Relaxed point defects in C11Tm6Ta5 (P2/m)

Each is one defect in a periodic cell, named by the atoms that it adds and removes. Nearby atoms may have rearranged, and its site needn't be the most stable one. Unless it was free, the lattice is the bulk crystal's, which may come from another functional.

O in place of one C atom (C87OTa40Tm48), relaxed in r2SCAN:
176
Lattice="5.6743 -6.5713 -0.1175 5.6743 6.5713 -0.1175 3.1442 0 30.6805" pbc="T T T"
C 10.703 0 -0.014
C 5.028 -3.286 0.104
C 5.029 0 0.105
C 5.028 3.286 0.104
Tm 8.89 0 1.54
Tm 6.02 -4.928 1.629
Tm 6.021 -1.643 1.628
Tm 6.021 1.643 1.628
Tm 6.02 4.928 1.629
Tm 3.216 -3.285 1.658
Tm 3.216 0 1.657
Tm 3.216 3.285 1.658
C 9.819 -1.642 2.919
C 9.819 1.642 2.919
C 7.015 -3.285 3.038
C 4.146 -1.643 3.036
C 7.015 0 3.038
C 4.146 1.643 3.036
C 7.015 3.285 3.038
C 1.34 0 3.157
Ta 10.819 0 4.214
Ta 5.146 -3.285 4.333
Ta 7.974 -1.644 4.255
Ta 5.146 0 4.334
Ta 7.974 1.644 4.255
Ta 5.146 3.285 4.333
Ta 2.299 -1.642 4.373
Ta 2.299 1.642 4.373
C 8.947 -3.285 5.423
C 8.948 0 5.424
C 8.947 3.285 5.423
C 6.092 -4.928 5.475
C 6.092 -1.643 5.475
C 3.273 0 5.539
C 6.092 1.643 5.475
C 6.092 4.928 5.475
Tm 9.917 -1.643 6.943
Tm 9.917 1.643 6.943
Tm 7.083 -3.286 7.007
Tm 7.082 0 7.006
Tm 7.083 3.286 7.007
Tm 4.243 -1.643 7.063
Tm 1.407 0 7.126
Tm 4.243 1.643 7.063
C 10.895 0 8.447
C 8.052 -1.644 8.5
C 8.052 1.644 8.5
C 5.223 -3.285 8.566
C 2.38 -1.642 8.617
C 5.223 0 8.567
C 2.38 1.642 8.617
C 5.223 3.285 8.566
Ta 9.028 -3.285 9.698
Ta 6.192 -1.641 9.747
Ta 9.031 0 9.694
Ta 6.192 1.641 9.747
Ta 9.028 3.285 9.698
Ta 6.191 -4.926 9.75
Ta 3.353 0 9.809
Ta 6.191 4.926 9.75
C 9.993 -1.644 10.894
C 9.993 1.644 10.894
C 7.167 -3.294 10.964
C 4.32 -1.641 11.025
C 7.156 0 10.965
C 4.32 1.641 11.025
C 7.167 3.294 10.964
C 1.496 0 11.086
Tm 8.126 -1.645 12.439
Tm 10.964 0 12.387
Tm 8.126 1.645 12.439
Tm 8.148 -4.946 12.451
Tm 5.31 -3.299 12.505
Tm 5.29 0 12.514
Tm 5.31 3.299 12.505
Tm 8.148 4.946 12.451
O 3.446 0 13.887
C 6.295 -4.951 14.026
C 9.125 -3.283 13.977
C 6.25 -1.648 14.026
C 9.099 0 13.965
C 6.25 1.648 14.026
C 9.125 3.283 13.977
C 6.295 4.951 14.026
Ta 7.284 -3.347 15.22
Ta 10.016 -1.633 15.153
Ta 7.23 0 15.224
Ta 12.763 0 15.162
Ta 10.016 1.633 15.153
Ta 7.284 3.347 15.22
Ta 4.516 -1.758 15.333
Ta 4.516 1.758 15.333
C 8.21 -4.938 16.385
C 8.234 -1.638 16.42
C 5.363 0 16.443
C 11.068 0 16.353
C 8.234 1.638 16.42
C 8.21 4.938 16.385
C 5.371 -3.26 16.472
C 5.371 3.26 16.472
Tm 9.189 0 17.942
Tm 6.352 -4.923 18.014
Tm 9.189 -3.283 17.951
Tm 6.37 -1.643 18.011
Tm 3.516 0 18.016
Tm 6.37 1.643 18.011
Tm 9.189 3.283 17.951
Tm 6.352 4.923 18.014
C 10.174 -1.645 19.43
C 13.007 0 19.368
C 10.174 1.645 19.43
C 7.331 -3.289 19.484
C 7.326 0 19.489
C 7.331 3.289 19.484
C 4.496 -1.639 19.551
C 4.496 1.639 19.551
Ta 11.141 0 20.635
Ta 8.305 -4.934 20.689
Ta 8.304 -1.641 20.706
Ta 5.46 0 20.741
Ta 8.304 1.641 20.706
Ta 8.305 4.934 20.689
Ta 5.462 -3.284 20.755
Ta 5.462 3.284 20.755
C 12.113 -1.641 21.832
C 12.113 1.641 21.832
C 9.273 -3.283 21.884
C 6.441 -1.646 21.948
C 9.27 0 21.88
C 6.441 1.646 21.948
C 9.273 3.283 21.884
C 3.596 0 22.003
Tm 13.085 0 23.318
Tm 7.411 -3.287 23.437
Tm 10.251 -1.644 23.386
Tm 7.409 0 23.44
Tm 10.251 1.644 23.386
Tm 7.411 3.287 23.437
Tm 4.576 -1.641 23.5
Tm 4.576 1.641 23.5
C 11.221 0 24.909
C 8.4 -4.928 24.973
C 5.545 -3.286 25.026
C 8.402 -1.642 24.973
C 5.545 0 25.024
C 8.402 1.642 24.973
C 5.545 3.286 25.026
C 8.4 4.928 24.973
Ta 9.347 -3.286 26.114
Ta 12.194 -1.642 26.073
Ta 9.344 0 26.113
Ta 12.194 1.642 26.073
Ta 9.347 3.286 26.114
Ta 6.517 -1.644 26.191
Ta 3.674 0 26.232
Ta 6.517 1.644 26.191
C 13.152 0 27.291
C 7.478 -3.285 27.409
C 10.347 -1.643 27.411
C 7.479 0 27.409
C 10.347 1.643 27.411
C 7.478 3.285 27.409
C 4.673 -1.642 27.527
C 4.673 1.642 27.527
Tm 8.472 -4.929 28.818
Tm 11.277 -3.285 28.79
Tm 8.472 -1.643 28.819
Tm 11.276 0 28.789
Tm 8.472 1.643 28.819
Tm 11.277 3.285 28.79
Tm 8.472 4.929 28.818
Tm 5.603 0 28.907
C 9.465 -3.286 30.344
C 9.465 0 30.343
C 9.465 3.286 30.344
C 3.791 0 30.462
